Relaxed structures: amorphous In46Ga24Zn20Sn10 oxide

A learned potential made each cell by melting and quenching, and DFT then relaxed it at 0 K.

A cell of the glass, with its volume free (Ga10In18O58Sn4Zn8), relaxed in r2SCAN+rVV10:
98
Lattice="10.7929 0 0 0 10.7929 0 0 0 10.7929" pbc="T T T"
Sn 1.653 4.476 0.224
O 0.007 8.054 0.234
Zn 9.577 9.516 0.276
O 5.283 7.149 0.393
O 8.022 8.254 0.434
O 6.104 1.983 0.534
O 2.683 6.19 0.537
Zn 9.121 6.4 0.522
O 7.465 5.246 0.561
Sn 0.403 1.647 0.711
Zn 2.748 10.438 1.036
O 2.826 8.548 1.116
O 9.298 2.396 1.156
O 0.152 5.717 1.388
O 6.143 9.913 1.427
Ga 1.249 7.426 1.546
O 1.369 3.265 1.771
Ga 5.638 0.862 1.942
O 0.991 0.494 2.241
O 3.839 0.875 2.16
In 4.117 6.39 2.155
O 9.053 9.975 2.158
Ga 6.986 5.455 2.294
Ga 7.489 8.957 2.314
O 5.297 4.771 2.669
O 7.705 7.129 2.817
In 8.605 2.532 3.019
O 0.859 8.568 3.032
O 2.22 6.293 3.179
In 0.781 4.755 3.278
O 6.664 1.606 3.353
Sn 10.566 10.23 3.437
O 7.707 4.356 3.636
O 4.599 7.671 3.678
In 2.904 1.034 4.003
O 10.158 3.486 4.114
In 2.596 8.238 4.173
O 6.999 9.448 4.188
O 9.38 1.009 4.278
In 5.861 3.462 4.407
O 1.981 2.971 4.509
O 10.327 6.096 4.645
In 8.697 7.456 4.598
O 3.722 10.008 4.592
Ga 5.291 9.027 4.779
O 9.705 9.158 4.903
O 1.055 0.183 4.964
In 7.57 0.529 5.234
O 4.389 2.088 5.24
Zn 8.96 4.667 5.171
In 0.2 2.087 5.383
O 4.756 4.696 5.71
Ga 3.133 3.701 5.784
O 7.274 2.645 5.872
O 7.434 6.562 5.922
Zn 0.808 6.495 6.092
O 1.84 8.242 6.112
O 2.101 5.158 6.447
O 4.876 8.183 6.394
In 0.111 9.472 6.535
O 6.021 10.735 6.564
In 5.506 6.284 6.835
Ga 4.776 1.404 7
O 9.017 4.533 7.038
O 8.734 10.598 7.012
O 10.242 7.52 7.295
O 0.208 2.29 7.412
O 3.411 0.282 7.534
O 3.129 2.875 7.509
Ga 7.303 3.333 7.63
In 3.392 9.036 7.572
In 8.369 6.517 7.824
Ga 7.189 9.95 7.823
O 6.735 5.061 8.245
O 0.63 10.447 8.199
Zn 9.796 0.842 8.322
O 5.751 2.354 8.29
In 3.063 4.842 8.341
O 7.09 8.169 8.449
In 1.9 1.348 8.506
In 10.228 3.992 8.607
O 4.471 6.28 8.746
O 8.562 2.55 8.817
O 2.299 7.936 8.934
O 1.19 5.282 9.162
In 0.4 7.274 9.159
O 9.496 5.914 9.457
O 4.526 9.179 9.547
O 7.127 10.589 9.567
Zn 4.864 2.619 10.018
O 0.572 2.987 10.012
Zn 6.053 5.666 10.015
O 3.432 3.803 10.199
O 9.848 0.465 10.336
Ga 3.566 7.683 10.291
Sn 6.309 8.875 10.364
O 2.055 0.883 10.538
In 7.949 1.529 10.515

A cell of the glass, with its volume free (Ga9In19O58Sn4Zn8), relaxed in r2SCAN+rVV10:
98
Lattice="10.7716 0 0 0 10.7716 0 0 0 10.7716" pbc="T T T"
Ga 0.761 3.961 0.182
O 4.145 5.46 0.292
O 1.143 5.753 0.441
In 6.824 0.565 0.513
In 8.11 4.259 0.525
O 10.408 0.94 0.843
O 2.047 2.903 0.932
In 9.926 9.647 1.014
O 3.189 0.242 1.101
Sn 5.56 6.63 1.142
O 7.524 6.225 1.249
Zn 1.484 1.095 1.308
O 10.022 3.703 1.254
In 3.022 8.92 1.493
In 3.759 3.801 1.722
O 5.586 1.36 2.023
O 5.078 8.366 1.969
O 0.992 9.467 2.04
Ga 1.136 6.076 2.231
O 8.053 0.826 2.454
O 7.68 3.617 2.524
O 2.575 7.191 2.545
O 8.794 8.944 2.637
In 9.758 2.237 2.729
O 5.109 5.312 2.739
Zn 8.571 6.986 2.758
Zn 4.03 0.828 2.993
Ga 6.791 2.128 3.151
O 2.095 4.663 3.157
O 10.361 6.334 3.165
O 1.054 1.16 3.263
O 3.815 2.677 3.62
O 3.344 9.942 3.584
Ga 1.459 10.126 3.714
Zn 5.072 8.874 3.812
Zn 6.769 4.892 3.862
In 3.5 6.07 4.04
Sn 8.289 10.22 4.092
In 1.77 2.81 4.344
O 7.454 6.629 4.32
O 10.489 3.407 4.359
O 6.349 10.131 4.527
O 9.181 1.118 4.664
O 6.508 3.009 4.764
In 10.71 5.437 5.001
O 1.041 9.113 5.131
O 4.409 7.719 5.236
O 4.622 5.066 5.539
O 1.868 6.26 5.526
Sn 4.743 3.052 5.695
O 4.313 1.086 5.796
O 8.863 9.315 5.83
O 0.976 1.03 6.05
O 2.772 3.133 6.206
In 8.025 7.417 6.187
In 9.982 2.188 6.266
In 2.52 8.227 6.349
Zn 10.694 10.069 6.441
In 5.549 10.403 6.518
O 9.553 6.086 6.569
Ga 5.06 6.565 6.627
O 0.45 4.034 6.722
In 2.687 1.049 7.158
In 2.311 5.011 7.205
O 6.711 6.107 7.192
O 3.61 9.792 7.438
O 6.947 0.818 7.544
O 8.723 3.317 7.497
O 6.358 8.789 7.537
O 5.054 3.186 7.749
O 3.582 6.821 7.708
O 1.004 8.906 7.761
O 9.79 0.486 7.928
Sn 10.021 4.774 8.146
In 8.061 9.979 8.283
In 6.961 2.739 8.395
O 8.81 7.986 8.397
O 0.748 6.193 8.548
Ga 10.599 7.761 8.762
O 2.844 4.493 9.09
Zn 4.849 8.902 9.108
O 2.337 0.654 9.244
In 7.292 6.536 9.16
Ga 1.849 9.588 9.305
O 0.072 3.283 9.372
Ga 4.596 4.145 9.509
In 9.773 1.518 9.738
O 6.444 4.557 9.692
O 8.987 5.465 9.704
Zn 2.58 6.346 9.931
O 5.309 10.708 9.934
O 5.861 7.577 10.139
O 3.036 8.406 10.142
O 0.266 8.918 10.176
O 7.844 2.252 10.309
Ga 3.877 1.032 10.355
O 8.357 10.238 10.395
O 4.586 2.69 10.683

A cell of the glass, with its volume free (Ga10In18O58Sn4Zn8), relaxed in r2SCAN+rVV10:
98
Lattice="10.699 0 0 0 10.699 0 0 0 10.699" pbc="T T T"
Ga 8.592 1.841 0.076
Zn 3.66 3.279 0.155
O 7.648 9.196 0.159
O 4.932 6.38 0.374
O 9.878 0.619 0.627
O 2.108 2.253 0.737
In 9.408 4.947 0.659
Ga 9.315 9.601 0.829
In 6.429 7.736 0.898
O 5.239 3.159 1.198
O 8.168 3.326 1.173
In 1.037 7.513 1.255
Zn 6.108 1.436 1.44
O 7.703 6.046 1.389
In 3.388 9.877 1.758
O 0.031 3.645 1.878
O 2.131 5.818 1.914
Zn 3.955 6.128 2.067
In 6.501 4.428 2.186
O 10.241 6.331 2.198
O 5.212 0.046 2.536
O 7.75 1.078 2.495
Ga 1.533 2.1 2.469
O 9.293 9.217 2.65
O 1.549 8.965 2.661
O 4.107 8.036 2.882
O 6.86 8.135 2.912
Zn 8.713 7.298 2.97
O 2.725 0.754 3.106
In 9.087 2.617 3.051
Sn 0.783 5.004 3.196
O 0.036 1.36 3.34
O 5.291 5.653 3.373
In 7.337 10.098 3.63
O 1.948 3.42 3.858
O 7.558 3.814 3.982
In 0.064 10.05 3.967
Ga 5.538 7.347 4.1
O 5.048 2.851 4.186
Sn 4.372 0.863 4.305
O 10.101 4.142 4.443
In 2.59 8.073 4.355
O 1.404 6.201 4.725
O 9.09 7.137 4.917
Zn 3.46 3.546 5.017
O 6.22 0.483 5.083
Zn 8.506 5.186 5.194
O 3.725 9.777 5.284
O 8.961 10.108 5.261
Ga 6.292 3.535 5.41
O 6.34 8.434 5.394
O 0.984 8.77 5.468
In 0.556 2.812 5.591
O 4.023 7.066 5.576
O 0.599 0.701 5.785
O 3.311 1.693 5.886
O 6.627 5.274 6.027
Sn 0.116 6.917 6.152
In 8.17 8.424 6.467
O 9.345 2.384 6.632
In 2.312 10.681 6.626
O 3.814 4.245 6.762
Ga 6.415 0.782 6.863
O 9.507 5.512 6.868
Ga 3.351 5.985 6.921
In 4.856 8.622 6.913
Sn 9.657 0.453 6.959
O 6.398 2.575 7.01
O 1.147 3.642 7.391
O 1.655 6.485 7.533
O 10.037 8.199 7.501
O 7.868 10.543 7.616
Ga 2.928 3.054 8.024
In 6.633 5.881 8.012
O 2.86 9.216 8.045
O 5.346 10.412 7.985
In 9.632 3.931 8.149
O 6.884 7.931 8.063
O 4.514 6.765 8.221
O 2.235 1.316 8.398
O 10.691 10.617 8.563
In 0.881 8.734 8.9
O 7.527 4.365 9.05
Zn 6.271 2.853 9.073
O 4.429 2.282 9.21
Ga 1.484 5.551 9.208
Zn 6.937 9.976 9.29
In 3.793 0.167 9.379
O 2.835 4.384 9.439
O 9.874 2.575 9.66
O 10.44 5.404 9.656
Ga 3.964 7.445 9.889
In 0.837 1.242 10.071
O 2.115 7.205 10.071
O 6.946 1.252 10.177
O 4.703 9.055 10.562
O 10.465 8.453 10.665
O 2.245 10.263 10.696

A cell of the glass, with its volume free (Ga9In19O58Sn4Zn8), relaxed in r2SCAN+rVV10:
98
Lattice="10.839 0 0 0 10.839 0 0 0 10.839" pbc="T T T"
O 6.796 9.425 0.002
In 5.301 2.828 0.103
O 9.612 1.452 0.442
O 0.471 3.853 0.366
Sn 3.072 0.168 0.672
O 6.817 1.399 0.694
O 3.229 2.164 0.755
Ga 2.214 3.733 0.933
In 10.07 5.51 1.248
O 8.228 6.801 1.315
Zn 8.185 2.53 1.377
O 5.362 6.368 1.472
O 10.718 9.031 1.557
O 8.511 4.267 1.828
Ga 4.479 8.067 1.846
O 5.751 3.719 1.949
Ga 6.895 5.304 1.865
O 4.339 10.039 1.868
O 8.446 10.175 1.944
In 10.31 0.254 2.013
In 6.38 10.489 1.984
O 1.668 0.164 2.195
Zn 8.911 8.315 2.344
O 2.788 7.658 2.5
Zn 1.468 8.986 2.637
O 2.291 4.053 2.761
O 10.762 6.425 3.021
O 5.833 8.355 3.168
O 10.538 1.845 3.324
In 1.83 1.924 3.407
In 2.001 6.023 3.411
O 3.851 1.986 3.636
In 4.647 3.906 3.671
O 6.732 5.431 3.847
O 6.776 0.436 3.851
Ga 5.66 6.893 4.246
O 8.66 8.197 4.271
O 4.003 5.813 4.488
O 0.716 8.73 4.465
In 5.067 0.921 4.936
O 3.927 9.867 4.904
Sn 10.208 7.093 4.972
O 1.595 0.755 5.098
Zn 10.026 1.503 5.147
In 7.739 9.885 5.098
O 5.752 3.097 5.294
O 1.15 5.93 5.316
In 7.629 4.208 5.388
O 9.389 5.312 5.588
Sn 2.068 9.658 5.555
O 8.405 2.371 5.91
O 5.869 7.53 5.981
O 9.319 10.733 6.166
Zn 0.13 4.444 6.315
O 0.264 2.589 6.425
Ga 4.78 8.993 6.366
O 6.136 10.362 6.37
In 2.863 5.985 6.516
O 2.964 8.08 6.533
O 3.038 3.706 6.628
O 3.916 1.177 6.74
Sn 1.998 1.742 6.895
O 10.047 7.772 6.873
Zn 5.046 3.54 7.048
O 6.774 4.699 7.328
O 1.54 10.497 7.35
Zn 5.983 6.459 7.547
Ga 8.62 1.639 7.571
In 10.342 9.705 7.749
O 1.189 5.173 7.928
O 4.169 5.729 8.181
O 4.436 9.45 8.189
In 5.214 0.734 8.259
O 7.229 0.908 8.593
In 10.682 6.55 8.587
O 9.895 0.741 8.658
O 8.97 3.208 8.734
Zn 2.551 9.314 8.695
In 2.843 4.034 8.786
O 0.9 8.342 8.803
O 1.75 2.237 8.883
O 4.764 2.787 8.884
Ga 7.726 4.536 8.953
O 8.749 6.056 9.161
O 6.181 7.457 9.193
In 10.679 2.439 9.717
O 9.401 9.153 9.787
Ga 5.228 9.105 9.871
O 4.601 0.144 10.192
In 8.242 0.124 10.271
O 6.489 4.624 10.335
In 4.814 6.123 10.294
In 7.969 7.656 10.273
O 1.74 10.052 10.415
Ga 0.354 8.666 10.617
O 3.334 4.691 10.696
O 0.129 6.782 10.732
O 4.005 8.07 10.785

A cell of the glass, with its volume free (Ga10In18O58Sn4Zn8), relaxed in r2SCAN+rVV10:
98
Lattice="10.7544 0 0 0 10.7544 0 0 0 10.7544" pbc="T T T"
O 3.575 4.516 0.397
O 2.966 7.189 0.557
O 5.512 0.774 0.673
Sn 1.647 8.644 0.846
Zn 9.662 2.493 0.997
In 4.541 2.659 0.968
O 3.195 10.011 1.008
In 6.782 4.751 1.135
O 8.299 7.141 1.06
Ga 2.101 0.861 1.158
O 8.796 4.358 1.186
O 5.791 9.001 1.241
O 0.498 10.742 1.224
O 0.627 3.382 1.519
O 8.176 1.495 1.805
Zn 7.506 10.358 1.833
Zn 3.409 5.843 1.917
O 5.384 5.986 2.016
O 3.089 1.823 2.35
O 5.772 3.26 2.704
Ga 8.743 7.731 2.728
O 1.303 8.633 2.773
In 4.552 9.794 2.828
In 9.895 4.535 2.899
O 8.975 9.543 3.032
Ga 1.902 2.871 3.346
O 2.917 4.697 3.335
Ga 5.641 6.89 3.531
In 0.107 10.31 3.471
O 6.327 10.672 3.509
O 9.716 6.466 3.568
O 7.094 7.956 3.569
In 7.204 1.968 3.706
O 0.549 1.514 3.833
O 4.071 7.909 3.821
O 3.038 10.344 4.131
O 8.702 3.436 4.3
O 0.635 4.029 4.251
In 4.699 3.987 4.466
Ga 2.264 8.58 4.521
O 3.069 2.624 4.899
O 1.449 6.948 4.906
Sn 7.398 9.473 4.891
Ga 1.888 5.207 4.989
O 5.733 5.786 4.969
Zn 10.413 2.529 5.179
O 8.181 0.552 5.259
O 0.701 9.42 5.268
Ga 3.217 0.887 5.444
O 6.362 3 5.473
In 10.174 6.835 5.614
O 8.851 8.479 5.816
O 3.425 5.074 6.012
Ga 7.998 3.952 6.06
O 4.871 0.699 6.248
In 4.424 6.971 6.178
O 6.047 8.667 6.169
O 8.532 5.678 6.527
O 0.709 5.024 6.642
O 3.162 8.624 6.67
O 1.966 0.683 6.827
O 9.442 2.714 6.822
In 8.579 0.875 7.262
In 1.16 9.502 7.304
In 5.629 2.348 7.412
Zn 2.556 4.126 7.478
In 4.902 9.762 7.485
O 0.126 7.629 7.617
Zn 8.979 8.434 7.708
O 7.195 3.757 7.847
O 5.09 6.244 7.964
O 9.778 10.176 8.026
O 3.777 2.803 8.121
In 7.089 5.793 8.19
Ga 0.691 5.993 8.208
O 6.835 0.859 8.357
Zn 9.99 3.293 8.625
Sn 2.463 1.316 8.678
O 1.155 2.925 8.67
O 4.048 0.116 9.013
O 2.315 5.547 8.977
O 8.238 7.383 9.078
O 1.377 10.369 9.328
O 5.436 8.749 9.395
O 10.419 5.102 9.536
In 4.172 6.169 9.823
O 9.367 1.775 9.902
In 10.11 10.358 10.127
O 6.281 6.141 10.287
In 7.257 1.468 10.382
O 6.208 3.266 10.548
In 1.633 3.992 10.477
Zn 9.616 6.586 10.474
O 2.662 1.982 10.589
Sn 6.972 8.099 10.569
O 10.742 8.23 10.639
Ga 4.739 10.078 10.565
O 8.061 9.938 10.681

A cell of the glass, with its volume free (Ga10In18O58Sn4Zn8), relaxed in r2SCAN+rVV10:
98
Lattice="10.811 0 0 0 10.811 0 0 0 10.811" pbc="T T T"
O 5.623 10.716 0.042
O 4.998 7.995 0.165
O 8.017 1.847 0.315
O 0.705 4.918 0.349
O 2.739 3.227 0.41
Zn 1.289 10.054 0.496
O 8.829 4.952 0.822
In 9.216 8.869 0.791
O 10.319 10.573 1.305
O 10.552 2.412 1.412
In 4.628 3.357 1.398
Ga 5.633 6.603 1.383
Ga 1.243 3.569 1.467
In 4.124 9.472 1.55
In 6.882 0.615 1.624
O 10.489 7.367 1.661
O 7.529 9.459 1.8
In 8.41 3.224 1.863
O 4.45 5.309 2.042
O 7.213 6.891 2.408
O 2.112 9.585 2.407
Zn 8.984 6.187 2.452
O 6.298 2.541 2.564
Ga 10.299 0.979 2.684
O 3.593 2.143 2.777
O 4.846 7.849 2.82
O 5.334 10.552 2.875
O 8.523 1.32 3.14
O 1.348 4.168 3.167
Ga 6.595 8.548 3.171
In 0.661 8.212 3.444
Ga 4.972 1.363 3.772
O 8.863 3.93 3.775
In 3.858 6.081 3.853
O 0.705 1.065 4.05
Zn 2.457 10.618 4.041
O 9.92 6.635 4.14
O 9.827 9.481 4.121
In 2.394 2.763 4.449
O 2.087 7.002 4.364
In 10.684 4.755 4.603
Sn 7.823 2.449 4.849
O 7.017 8.627 4.934
O 3.723 4.269 5.021
O 3.567 1.002 5.087
O 6.259 1.201 5.12
O 1.362 9.527 5.236
In 8.988 7.99 5.519
Sn 10.563 10.749 5.6
O 1.05 3.523 5.772
O 4.804 6.452 5.755
O 9.25 1.566 5.984
O 6.996 3.798 6.03
O 4.279 9.199 6.049
In 2.398 8.071 6.251
Sn 5.833 7.988 6.521
O 9.716 4.719 6.605
Ga 3.709 5.142 6.632
In 4.968 0.349 6.675
Ga 7.933 5.094 6.868
O 7.614 6.926 6.861
O 10.615 7.542 6.904
O 9.245 9.771 6.868
O 0.763 0.803 7.135
In 10.648 2.741 7.238
O 2.328 6.238 7.246
Zn 0.387 5.789 7.539
Zn 7.929 0.091 7.699
O 6.403 9.545 7.735
O 6.496 1.317 8.073
O 2.215 9.062 8.141
O 3.629 0.836 8.208
O 4.169 4.429 8.279
Ga 1.949 0.116 8.412
O 4.981 7.373 8.419
O 0.888 4.071 8.521
In 9.768 8.463 8.567
O 7.456 4.831 8.694
O 9.377 2.669 9.005
Zn 5.503 5.528 9.072
In 7.204 2.798 9.304
O 9.959 6.202 9.444
Sn 3.396 8.09 9.471
In 2.549 4.516 9.618
O 8.706 10.229 9.58
Zn 4.773 1.189 9.651
In 6.483 9.135 9.806
O 1.04 0.666 9.916
Zn 10.227 4.221 9.883
O 8.057 7.793 10.079
Ga 8.07 5.921 10.195
O 2.338 6.606 10.218
In 9.882 1.065 10.345
O 0.184 8.587 10.271
O 5.409 2.847 10.366
O 3.049 9.706 10.59
O 6.291 5.579 10.8
Ga 0.483 6.752 10.802
